Relaxed structures from a DFT study of the aqueous equilibrium [In(C2O4)(H2O)4]⁺ ⇌ [In(C2O4)(OH)(H2O)3] + H⁺; ligand, in any protonation state: oxalate

They can include metastable forms and fragments. Learned potentials proposed many of the starting structures.

A dissolved species (2 C, 8 H, 1 In and 8 O atoms, charge +1, singlet), relaxed in B3LYP-D4 in a continuum of water:
19
pbc="F F F"
In -0.032 0.117 0.177
O 1.796 -0.6 -0.691
C 1.644 -1.407 -1.686
O 2.561 -1.93 -2.313
C 0.156 -1.721 -2.099
O -0.056 -2.48 -3.04
O -0.76 -1.14 -1.4
O 1.023 1.262 1.733
O -0.092 1.957 -1.073
O -2.026 0.702 0.922
O -0.108 -1.536 1.674
H -2.205 1.659 0.929
H 0.536 2.035 2.071
H -0.6 1.862 -1.898
H -0.747 -2.238 1.457
H -0.31 -1.263 2.586
H -2.245 0.375 1.813
H 1.902 1.591 1.473
H -0.437 2.755 -0.634

A dissolved species (2 C, 10 H, 1 In and 9 O atoms, charge +1, singlet), relaxed in B3LYP-D4 in a continuum of water:
22
pbc="F F F"
In 0.675 -0.755 0.744
O -0.07 1.055 -0.212
C -0.966 1.169 -1.1
O -1.605 0.272 -1.672
C -1.295 2.633 -1.514
O -0.746 3.6 -1.038
O -2.236 2.725 -2.438
O 1.541 -2.262 1.825
O -0.643 -1.97 -0.607
O 1.854 0.741 1.946
O 2.235 -0.701 -0.895
O -1.042 -0.395 2.176
H 1.925 -0.295 -1.723
H 1.268 -3.119 1.464
H -1.844 -0.036 1.758
H 1.923 1.625 1.547
H -1.291 -2.517 -0.13
H -1.328 -1.189 2.66
H 2.579 -1.577 -1.141
H 2.766 0.465 2.142
H -1.163 -1.289 -1.116
H -2.537 1.822 -2.676

A dissolved species (2 C, 10 H, 1 In and 9 O atoms, charge +1, singlet), relaxed in B3LYP-D4 in a continuum of water:
22
pbc="F F F"
In 0.645 -0.652 0.856
O -0.028 0.993 -0.404
C -0.944 1.004 -1.278
O -1.658 0.063 -1.661
C -1.192 2.386 -1.949
O -0.571 3.384 -1.668
O -2.151 2.371 -2.861
O 1.451 -1.977 2.189
O -0.76 -2.001 -0.258
O 1.92 0.983 1.744
O 2.187 -0.963 -0.769
O -1.013 0.06 2.229
H 1.875 -0.772 -1.67
H 1.16 -2.876 1.973
H -1.82 0.344 1.763
H 2.014 1.774 1.186
H -1.266 -1.384 -0.858
H -1.302 -0.602 2.881
H 2.556 -1.863 -0.801
H 2.825 0.706 1.968
H -1.414 -2.439 0.313
H -2.516 1.463 -2.925

A dissolved species (2 C, 10 H, 1 In and 9 O atoms, charge +1, singlet), relaxed in B3LYP-D4 in a continuum of water:
22
pbc="F F F"
In 0.56 -0.808 0.694
O -0.082 1.074 -0.195
C -0.971 1.281 -1.072
O -1.659 0.45 -1.687
C -1.225 2.779 -1.408
O -0.627 3.691 -0.885
O -2.162 2.967 -2.322
O 1.16 -2.409 1.823
O -0.84 -1.871 -0.698
O 1.956 0.593 1.782
O 2.069 -0.907 -0.992
O -1.023 -0.315 2.229
H 2.963 -1.155 -0.7
H 1.585 -3.068 1.253
H -1.761 0.221 1.89
H 2.205 1.398 1.295
H -1.323 -1.146 -1.184
H -1.428 -1.096 2.645
H 1.833 -1.547 -1.685
H 2.791 0.18 2.063
H -1.512 -2.405 -0.241
H -2.509 2.094 -2.604

A dissolved species (2 C, 8 H, 1 In and 8 O atoms, charge +1, singlet), relaxed in B3LYP-D4 in a continuum of water:
19
pbc="F F F"
In 0.092 -0.226 -0.032
O -0.309 1.385 1.332
C -0.534 2.524 0.77
O -0.791 3.564 1.371
C -0.466 2.545 -0.804
O -0.208 1.416 -1.376
O -0.655 3.603 -1.396
O 2.297 0.076 0.033
O 0.487 -1.733 -1.59
O -2.021 -0.923 -0.208
O 0.391 -1.645 1.63
H 2.686 0.413 -0.793
H 2.812 -0.716 0.269
H -0.194 -2.423 -1.683
H 1.34 -2.197 -1.514
H -2.659 -0.21 -0.391
H -2.36 -1.39 0.576
H -0.173 -1.479 2.407
H 0.264 -2.583 1.399

A dissolved species (2 C, 10 H, 1 In and 9 O atoms, charge +1, singlet), relaxed in B3LYP-D4 in a continuum of water:
22
pbc="F F F"
In -0.589 0.002 0.04
O 3.069 0.786 -0.654
C 2.816 0.099 0.369
O 3.039 -1.13 0.528
C 2.068 0.814 1.511
O 0.771 0.799 1.463
O 2.701 1.364 2.414
O 0.473 -1.939 -0.07
O -1.841 1.809 0.26
O 0.511 0.816 -1.714
O -1.815 -0.872 1.659
O -2.084 -0.726 -1.413
H -1.343 2.618 0.476
H -1.725 -0.945 -2.292
H 1.438 -1.852 0.15
H -1.841 -1.845 1.673
H 1.47 0.953 -1.498
H -2.395 2.027 -0.509
H -2.584 -1.51 -1.122
H 0.428 -2.367 -0.943
H -2.741 -0.574 1.695
H 0.172 1.675 -2.021

A dissolved species (2 C, 8 H, 1 In and 8 O atoms, charge +1, singlet), relaxed in B3LYP-D4 in a continuum of water:
19
pbc="F F F"
In 0.073 -0.057 -0.208
O -1.392 1.26 0.648
C -1.595 1.099 1.912
O -2.38 1.76 2.586
C -0.758 -0.04 2.606
O 0.053 -0.691 1.842
O -0.911 -0.249 3.806
O -1.452 -1.533 -0.884
O 1.615 -1.544 -0.761
O 1.773 1.344 0.142
O -0.127 0.785 -2.233
H -1.148 -2.179 -1.547
H -1.831 -2.057 -0.157
H 2.53 -1.244 -0.619
H 1.574 -1.857 -1.682
H 2.169 1.724 -0.662
H 1.542 2.101 0.709
H 0.668 1.229 -2.577
H -0.404 0.152 -2.92

A dissolved species (2 C, 10 H, 1 In and 9 O atoms, charge +1, singlet), relaxed in B3LYP-D4 in a continuum of water:
22
pbc="F F F"
In 0.141 0.024 0.052
O -1.755 -0.237 1.152
C -2.799 -0.557 0.479
O -3.922 -0.74 0.951
C -2.573 -0.715 -1.064
O -1.37 -0.515 -1.461
O -3.523 -1.013 -1.791
O -0.002 2.061 -0.842
O 0.291 1.295 1.96
O 0.617 -1.992 0.867
O 2.362 0.424 0.496
O 1.275 -0.757 -1.797
H -0.034 2.069 -1.814
H 0.709 2.675 -0.589
H 1.072 1.12 2.511
H -0.482 1.137 2.529
H 0.193 -2.184 1.721
H 1.562 -2.189 0.983
H 2.646 1.327 0.273
H 2.997 -0.167 0.057
H 1.954 -0.16 -2.155
H 0.641 -0.904 -2.519

A dissolved species (2 C, 10 H, 1 In and 9 O atoms, charge +1, singlet), relaxed in B3LYP-D4 in a continuum of water:
22
pbc="F F F"
In 0.051 -0.037 0.105
O -0.314 0.209 -2.057
C -1.102 1.15 -2.429
O -1.395 1.415 -3.596
C -1.716 2 -1.264
O -1.347 1.654 -0.085
O -2.49 2.922 -1.527
O 0.447 1.32 1.901
O 2.079 0.696 -0.477
O 1.249 -1.27 1.649
O -1.719 -1.025 1.034
O 0.244 -2.118 -0.85
H -0.275 1.953 2.054
H 0.584 0.847 2.738
H 2.787 0.561 0.176
H 2.409 0.33 -1.316
H 2.145 -1.501 1.35
H 0.832 -2.113 1.895
H -1.54 -1.868 1.486
H -2.198 -0.471 1.674
H 1.057 -2.61 -0.645
H 0.211 -2.042 -1.819

A dissolved species (2 C, 10 H, 1 In and 9 O atoms, charge +1, singlet), relaxed in B3LYP-D4 in a continuum of water:
22
pbc="F F F"
In -0.03 0 -0.119
O 1.055 0.622 1.699
C 0.491 0.415 2.833
O 0.966 0.713 3.93
C -0.915 -0.274 2.759
O -1.333 -0.533 1.574
O -1.525 -0.524 3.8
O 0.085 -0.034 -2.425
O 0.05 -2.223 -0.325
O -2.171 0.169 -0.903
O -0.113 2.209 -0.425
O 2.205 -0.263 -0.559
H -0.356 2.507 -1.318
H 0.497 0.76 -2.806
H 2.531 0.127 -1.387
H -2.306 -0.214 -1.786
H 0.465 -2.555 -1.139
H 0.712 2.673 -0.198
H -0.814 -2.666 -0.26
H 0.588 -0.785 -2.785
H 2.734 0.136 0.154
H -2.816 -0.259 -0.315

A dissolved species with 12 outer waters (2 C, 32 H, 1 In and 20 O atoms, charge +1, singlet), relaxed in B3LYP-D4 in a continuum of water:
55
pbc="F F F"
In 0.404 0.331 -0.35
O 1.885 -0.613 -1.641
C 1.499 -1.65 -2.298
O 2.198 -2.308 -3.064
C 0.004 -2.067 -2.07
O -0.409 -3.124 -2.555
O -0.701 -1.255 -1.369
O 1.775 1.765 0.541
O -0.075 1.744 -1.962
O -1.307 1.13 0.782
O 0.793 -1.127 1.26
H -1.863 1.72 0.198
H 1.408 2.111 1.393
H -0.885 2.273 -1.757
H 0.11 -1.855 1.298
H 0.841 -0.729 2.184
H -1.901 0.417 1.167
H 2.704 1.423 0.708
H 0.687 2.363 -2.178
O 4.208 0.785 0.766
H 4.055 -0.19 0.889
H 4.774 1.068 1.499
O 3.92 1.207 -2.032
H 4.221 1.22 -1.101
H 3.266 0.472 -2.03
O -4.258 1.039 -2.234
H -4.029 0.182 -1.787
H -5.189 1.199 -2.018
O -2.468 2.65 -1.061
H -3.198 2.14 -1.511
H -2.803 3.545 -0.902
O -1.139 -2.97 1.465
H -1.02 -3.659 2.136
H -1.54 -3.417 0.67
O 1.012 -0.039 3.651
H 0.72 0.888 3.487
H 0.383 -0.396 4.297
O -2.808 -0.83 1.71
H -2.244 -1.64 1.785
H -3.279 -0.735 2.551
O 0.265 2.406 2.683
H -0.502 2.134 2.133
H 0.049 3.27 3.065
O -2.364 -3.994 -0.732
H -3.018 -3.273 -0.816
H -1.721 -3.791 -1.449
O 2.076 3.163 -2.562
H 2.799 2.52 -2.339
H 2.215 3.917 -1.969
O -3.442 -1.258 -1.002
H -3.445 -1.078 -0.039
H -2.483 -1.26 -1.223
O 3.499 -1.824 0.942
H 2.532 -1.699 1.061
H 3.792 -2.303 1.732

A dissolved species with 12 outer waters (2 C, 34 H, 1 In and 21 O atoms, charge +1, singlet), relaxed in B3LYP-D4 in a continuum of water:
58
pbc="F F F"
In 0.233 0.18 -0.081
O -0.642 -0.594 -1.993
C -1.715 -0.064 -2.42
O -2.211 -0.244 -3.543
C -2.415 0.898 -1.414
O -1.751 1.155 -0.366
O -3.545 1.356 -1.666
O 0.012 1.811 1.5
O 1.393 1.656 -1.255
O 1.968 -0.032 1.397
O -0.648 -1.473 1.022
O 1.794 -1.306 -1.159
H -0.912 1.938 1.863
H 0.585 1.605 2.255
H 2.303 1.695 -0.854
H 1.541 1.265 -2.156
H 2.791 0.339 0.994
H 2.101 -0.986 1.616
H 0.066 -1.982 1.496
H -1.33 -1.178 1.701
H 2.683 -1.203 -0.783
H 1.875 -0.952 -2.082
O -2.507 -0.655 2.693
H -2.344 -0.89 3.619
H -2.52 0.338 2.672
O 1.546 -4.004 -0.487
H 2.322 -4.484 -0.812
H 1.607 -3.113 -0.899
O -0.038 -0.49 -5.25
H -0.859 -0.505 -4.701
H 0.069 -1.399 -5.568
O 4.96 -0.428 -1.852
H 5.324 -1.233 -1.449
H 4.274 -0.747 -2.461
O -4.397 2.714 0.618
H -4.438 3.661 0.415
H -4.121 2.283 -0.226
O -2.462 2.056 2.467
H -2.606 2.584 3.288
H -3.152 2.341 1.817
O 1.842 -4.114 4.246
H 2.463 -3.72 4.878
H 1.008 -4.187 4.738
O 1.915 0.145 -3.469
H 2.733 0.31 -3.962
H 1.223 -0.08 -4.147
O 3.804 1.28 -0.087
H 4.29 0.68 -0.711
H 4.445 1.939 0.219
O 1.575 -2.665 1.923
H 1.679 -3.293 1.17
H 1.674 -3.184 2.756
O -2.878 3.51 4.772
H -2.78 2.97 5.572
H -2.239 4.231 4.887
O -5.155 1.232 -3.929
H -4.543 1.232 -3.158
H -5.89 1.799 -3.655

A dissolved species (2 C, 7 H, 1 In and 8 O atoms, singlet), relaxed in B3LYP-D4 in a continuum of water:
18
pbc="F F F"
In -0.175 0.602 0.107
O 0.568 -1.424 -0.112
C -0.063 -2.173 -0.946
O 0.225 -3.342 -1.202
C -1.29 -1.507 -1.673
O -1.528 -0.284 -1.361
O -1.938 -2.174 -2.481
O -0.897 2.492 0.412
O -1.499 -0.162 1.799
O 1.261 1.2 -1.565
O 1.569 0.814 1.55
H -0.449 3.111 -0.184
H -1.397 0.31 2.643
H 1.925 1.861 -1.304
H 1.37 1.362 2.328
H 1.767 0.447 -1.916
H -1.356 -1.102 2.005
H 1.904 -0.03 1.899

A dissolved species (2 C, 9 H, 1 In and 9 O atoms, singlet), relaxed in B3LYP-D4 in a continuum of water:
21
pbc="F F F"
In 0.814 -0.471 0.28
O -0.688 1.089 0.29
C -1.847 0.936 -0.255
O -2.702 0.114 0.11
C -2.086 1.781 -1.524
O -2.988 2.639 -1.526
O -1.313 1.478 -2.483
O 0.956 -0.112 2.516
O 0.519 -0.341 -1.939
O 2.297 -1.878 0.172
O -0.923 -1.867 0.696
O 2.26 1.246 0.011
H -1.747 -1.324 0.596
H 0.268 -1.179 -2.359
H 1.122 -0.919 3.034
H 1.869 2.121 0.178
H 2.176 -2.537 0.872
H -0.185 0.341 -2.202
H 3.047 1.195 0.581
H 0.151 0.283 2.894
H -1 -2.597 0.058

A dissolved species (2 C, 7 H, 1 In and 8 O atoms, singlet), relaxed in B3LYP-D4 in a continuum of water:
18
pbc="F F F"
In -0.222 0.575 0.079
O 0.532 -1.451 -0.081
C -0.086 -2.22 -0.908
O 0.203 -3.397 -1.125
C -1.293 -1.57 -1.68
O -1.536 -0.339 -1.405
O -1.924 -2.256 -2.486
O -1.023 2.458 0.125
O -1.557 -0.22 1.756
O 1.306 1.106 -1.54
O 1.377 0.861 1.656
H -0.571 2.99 0.797
H -1.568 0.328 2.558
H 1.704 1.988 -1.442
H 2.006 0.12 1.708
H 2.052 0.485 -1.599
H -1.321 -1.116 2.053
H 1.922 1.658 1.533

A dissolved species (2 C, 7 H, 1 In and 8 O atoms, singlet), relaxed in B3LYP-D4 in a continuum of water:
18
pbc="F F F"
In 0.376 0.278 0.35
O -2.494 -2.395 -1.064
C -1.633 -1.738 -0.48
O -1.113 -0.647 -0.922
C -1.1 -2.238 0.915
O -0.208 -1.5 1.47
O -1.554 -3.282 1.386
O 1.76 1.073 1.63
O -1.371 1.469 1.225
O 0.455 1.861 -1.276
O 1.922 -0.966 -0.79
H 2.011 1.96 1.33
H -1.971 1.844 0.558
H -1.083 2.221 1.77
H 0.219 1.524 -2.158
H 1.327 2.279 -1.379
H 2.794 -0.543 -0.867
H 1.662 -1.201 -1.697

A dissolved species (2 C, 5 H, 1 In and 7 O atoms, singlet), relaxed in B3LYP-D4 in a continuum of water:
15
pbc="F F F"
In 0.585 -0.167 -0.307
O -2.889 2.006 -0.881
C -1.99 1.186 -0.726
O -0.746 1.486 -0.547
C -2.331 -0.349 -0.736
O -1.333 -1.145 -0.566
O -3.498 -0.701 -0.898
O 0.589 -1.001 1.746
O 1.987 -0.96 -1.536
O 2.019 1.354 0.498
H 1.47 -1.164 2.127
H 0.094 -1.835 1.836
H 1.585 -1.66 -2.074
H 1.639 1.965 1.153
H 2.82 0.985 0.91

A dissolved species (2 C, 9 H, 1 In and 9 O atoms, singlet), relaxed in B3LYP-D4 in a continuum of water:
21
pbc="F F F"
In 0.144 0.432 0.137
O -0.635 -1.184 -1.059
C -1.207 -2.161 -0.446
O -1.711 -3.137 -1.004
C -1.243 -2.062 1.122
O -0.697 -1.021 1.622
O -1.778 -2.973 1.762
O 1.996 -0.819 1.026
O -0.617 1.736 -1.677
O 0.807 2.105 1.122
O 1.912 0.418 -1.419
O -2.049 1.197 0.618
H 1.708 -1.241 1.853
H 2.77 -0.283 1.265
H -0.782 1.21 -2.477
H 0.022 2.417 -1.946
H 1.761 2.029 1.269
H 2.449 -0.39 -1.362
H 1.62 0.467 -2.345
H -2.2 2.126 0.377
H -2.268 1.132 1.562

A dissolved species (2 C, 5 H, 1 In and 7 O atoms, singlet), relaxed in B3LYP-D4 in a continuum of water:
15
pbc="F F F"
In -0.032 -0.089 0.583
O -1.79 -0.414 -0.637
C -1.566 -0.947 -1.788
O -2.427 -1.213 -2.624
C -0.06 -1.262 -2.113
O 0.791 -0.949 -1.192
O 0.233 -1.773 -3.19
O -0.495 -0.941 2.364
O 2.063 0.628 0.956
O -0.477 2.073 0.479
H 0.238 -0.81 2.986
H 2.271 0.768 1.897
H 2.744 0.017 0.622
H -1.426 2.289 0.485
H -0.068 2.622 1.172

A dissolved species (2 C, 11 H, 1 In and 10 O atoms, singlet), relaxed in B3LYP-D4 in a continuum of water:
24
pbc="F F F"
In 0.324 0.158 0.767
O -0.536 0.831 -1.071
C -0.528 0.137 -2.158
O 0.49 -0.196 -2.78
C -1.927 -0.348 -2.634
O -2.668 -0.805 -1.716
O -2.19 -0.278 -3.851
O 0.514 -2.094 0.011
O 2.231 -0.128 -0.636
O 1.111 -0.366 2.584
O -1.838 -0.755 0.825
O -1.112 1.699 1.76
O 1.447 2.218 0.964
H 1.44 -2.38 -0.048
H 0.076 -2.743 0.586
H 2.839 0.628 -0.607
H 1.838 -0.116 -1.544
H 1.394 -1.292 2.548
H -2.171 -0.809 -0.123
H -1.916 -1.648 1.195
H -0.734 2.185 2.51
H -1.898 1.24 2.102
H 1.421 2.743 0.146
H 2.392 2.118 1.17

A dissolved species with 12 outer waters (2 C, 31 H, 1 In and 20 O atoms, singlet), relaxed in B3LYP-D4 in a continuum of water:
54
pbc="F F F"
In -0.556 0.554 0.155
O -3.466 -2.375 -0.424
C -2.535 -1.659 -0.031
O -1.802 -0.95 -0.795
C -2.195 -1.581 1.498
O -1.342 -0.673 1.823
O -2.734 -2.364 2.28
O 0.495 2.041 1.184
O -2.479 1.715 0.233
O -0.196 1.361 -1.887
O 1.143 -0.846 -0.106
H 1.104 2.456 0.553
H -2.939 1.731 -0.652
H -2.294 2.644 0.519
H -0.447 0.705 -2.588
H 0.773 1.572 -1.992
H 2.04 -0.424 -0.094
H 1.06 -1.367 -0.949
O -0.204 -4.05 -0.199
H 0.406 -3.828 0.54
H 0.052 -3.454 -0.928
O 2.409 0.837 2.617
H 1.663 1.339 2.183
H 2.763 1.417 3.33
O -1.015 -0.55 -3.662
H -1.964 -0.772 -3.505
H -0.922 -0.423 -4.618
O 3.473 2.422 4.644
H 3.348 2.004 5.511
H 3.017 3.276 4.722
O 0.866 -1.337 3.385
H 0.025 -1.103 2.937
H 1.469 -0.588 3.165
O 3.473 0.485 0.173
H 3.271 0.649 1.133
H 4.319 0.015 0.142
O -3.719 1.576 -2.15
H -3.21 2.051 -2.824
H -3.729 0.639 -2.456
O -1.427 3.941 1.376
H -0.637 3.335 1.372
H -1.179 4.686 0.807
O 2.389 2.033 -1.864
H 2.921 1.922 -2.667
H 2.847 1.503 -1.171
O 1.518 -3.584 1.966
H 2.426 -3.473 1.647
H 1.324 -2.755 2.475
O -3.664 -1.092 -2.987
H -3.671 -1.656 -2.18
H -4.355 -1.441 -3.57
O 0.651 -2.278 -2.312
H 1.374 -2.57 -2.887
H 0.064 -1.715 -2.872

A dissolved species with 12 outer waters (2 C, 33 H, 1 In and 21 O atoms, singlet), relaxed in B3LYP-D4 in a continuum of water:
57
pbc="F F F"
In 0.334 -0.559 -0.468
O 0.014 -2.562 -1.354
C -0.4 -3.515 -0.599
O -0.688 -4.651 -0.977
C -0.526 -3.144 0.915
O -0.115 -1.981 1.229
O -1.008 -3.97 1.705
O 2.386 -0.78 0.992
O -0.528 0.223 -2.457
O 0.454 1.365 0.346
O 2.096 -0.687 -1.881
O -1.928 -0.425 -0.139
H 2.08 -0.797 1.929
H 2.86 0.075 0.874
H -0.418 -0.456 -3.167
H -0.112 1.06 -2.779
H 1.389 1.637 0.404
H 2.796 -1.307 -1.558
H 2.524 0.19 -2.055
H -2.362 0.362 -0.547
H -2.173 -0.382 0.823
O -3.298 1.842 -0.9
H -3.934 1.791 -1.629
H -3.835 1.816 -0.066
O -2.305 -2.564 3.726
H -1.784 -3.101 3.082
H -1.734 -2.488 4.505
O -0.342 -2.024 -4.012
H 0.479 -2.143 -4.513
H -0.167 -2.434 -3.133
O 3.312 1.732 0.375
H 3.891 2.391 0.785
H 3.351 1.882 -0.599
O 1.087 -0.938 3.459
H 0.518 -1.47 2.862
H 0.655 -0.056 3.435
O -0.338 1.371 2.859
H -0.034 1.426 1.899
H -0.366 2.279 3.194
O 0.518 2.691 -2.995
H 0.298 3.193 -3.794
H -0.044 3.062 -2.257
O -0.913 3.315 -0.827
H -0.4 2.603 -0.345
H -1.807 2.921 -0.922
O -4.564 1.511 1.489
H -3.915 0.916 1.937
H -4.626 2.293 2.059
O 3.001 1.827 -2.329
H 3.657 2.017 -3.017
H 2.153 2.248 -2.623
O -2.587 -0.12 2.472
H -1.805 0.429 2.726
H -2.503 -0.974 2.963
O 3.695 -2.514 -0.638
H 3.354 -2.03 0.15
H 4.656 -2.396 -0.614
